Relaxed structures: Co(0001) on ZrN(110) (rock salt structure)

The metal film is strained to fit the substrate, and the learned potential PET-MAD placed it. DFT then relaxed the substrate's upper half and the film's two nearest planes, with the rest of the film rigid.

The substrate's slab alone (36 N and 36 Zr atoms), relaxed in r2SCAN+rVV10:
72
Lattice="6.4731 0 0 0 13.7314 0 0 0 27.0254" pbc="T T F"
N 1.619 0.001 5.5
N 4.856 0.001 5.5
Zr 1.619 2.29 5.529
Zr 4.856 2.29 5.529
N 1.619 4.578 5.5
N 4.856 4.578 5.5
Zr 1.619 6.867 5.529
Zr 4.856 6.867 5.529
N 1.619 9.155 5.5
N 4.856 9.155 5.5
Zr 1.619 11.445 5.529
Zr 4.856 11.445 5.529
Zr 0.001 0.001 6.931
Zr 3.238 0.001 6.931
Zr 0.001 4.578 6.931
Zr 3.238 4.578 6.931
Zr 0.001 9.156 6.931
Zr 3.238 9.156 6.931
N 0.001 2.29 6.994
N 3.237 2.29 6.994
N 0.001 6.867 6.994
N 3.237 6.867 6.994
N 0.001 11.444 6.994
N 3.237 11.444 6.994
N 1.618 0 8.634
N 4.855 0 8.634
Zr 1.618 2.289 8.633
Zr 4.855 2.289 8.633
N 1.618 4.577 8.634
N 4.855 4.577 8.634
Zr 1.618 6.866 8.633
Zr 4.855 6.866 8.633
N 1.618 9.154 8.634
N 4.855 9.154 8.634
Zr 1.618 11.443 8.633
Zr 4.855 11.443 8.633
Zr 0 0 10.293
Zr 3.237 0 10.293
N 0 2.289 10.254
N 3.237 2.289 10.254
Zr 0 4.577 10.293
Zr 3.237 4.577 10.293
N 0 6.866 10.254
N 3.237 6.866 10.254
Zr 0 9.155 10.293
Zr 3.237 9.155 10.293
N 0 11.443 10.254
N 3.237 11.443 10.254
N 1.618 0 11.918
N 4.854 0 11.918
N 1.618 4.577 11.918
N 4.854 4.577 11.918
N 1.618 9.154 11.918
N 4.854 9.154 11.918
Zr 1.618 2.288 11.968
Zr 4.855 2.288 11.968
Zr 1.618 6.865 11.968
Zr 4.855 6.865 11.968
Zr 1.618 11.443 11.968
Zr 4.855 11.443 11.968
Zr 0 0 13.375
Zr 3.236 0 13.375
N 0 2.288 13.402
N 3.236 2.288 13.402
Zr 0 4.577 13.375
Zr 3.236 4.577 13.375
N 0 6.866 13.402
N 3.236 6.866 13.402
Zr 0 9.154 13.375
Zr 3.236 9.154 13.375
N 0 11.443 13.402
N 3.236 11.443 13.402

The strained film alone (68 Co atoms), relaxed in r2SCAN+rVV10:
68
Lattice="6.4731 0 0 0 13.7314 0 0 0 27.0254" pbc="T T F"
Co 2.301 0.761 15.686
Co 4.586 1.569 15.686
Co 0.397 2.377 15.686
Co 2.682 3.184 15.686
Co 4.967 3.992 15.686
Co 0.778 4.8 15.686
Co 3.063 5.608 15.686
Co 5.347 6.415 15.686
Co 1.159 7.223 15.686
Co 3.444 8.031 15.686
Co 5.728 8.839 15.686
Co 1.54 9.646 15.686
Co 3.824 10.454 15.686
Co 6.109 11.262 15.686
Co 1.921 12.07 15.686
Co 4.205 12.877 15.686
Co 0.017 13.685 15.686
Co 5.105 0.25 17.616
Co 0.916 1.058 17.616
Co 3.201 1.866 17.616
Co 5.485 2.674 17.616
Co 1.297 3.481 17.616
Co 3.582 4.289 17.616
Co 5.866 5.097 17.616
Co 1.678 5.904 17.616
Co 3.962 6.712 17.616
Co 6.247 7.52 17.616
Co 2.058 8.328 17.616
Co 4.343 9.136 17.616
Co 0.155 9.943 17.616
Co 2.439 10.751 17.616
Co 4.724 11.559 17.616
Co 0.535 12.366 17.616
Co 2.82 13.174 17.616
Co 2.299 0.763 19.664
Co 4.583 1.571 19.664
Co 0.395 2.379 19.664
Co 2.679 3.186 19.664
Co 4.964 3.994 19.664
Co 0.776 4.802 19.664
Co 3.06 5.61 19.664
Co 5.345 6.417 19.664
Co 1.156 7.225 19.664
Co 3.441 8.033 19.664
Co 5.726 8.841 19.664
Co 1.537 9.648 19.664
Co 3.822 10.456 19.664
Co 6.106 11.264 19.664
Co 1.918 12.072 19.664
Co 4.202 12.879 19.664
Co 0.014 13.687 19.664
Co 5.091 0.225 21.668
Co 0.902 1.033 21.668
Co 3.187 1.84 21.668
Co 5.472 2.648 21.668
Co 1.283 3.456 21.668
Co 3.568 4.263 21.668
Co 5.853 5.071 21.668
Co 1.664 5.879 21.668
Co 3.949 6.687 21.668
Co 6.233 7.494 21.668
Co 2.045 8.302 21.668
Co 4.329 9.11 21.668
Co 0.141 9.918 21.668
Co 2.426 10.725 21.668
Co 4.71 11.533 21.668
Co 0.522 12.341 21.668
Co 2.806 13.149 21.668
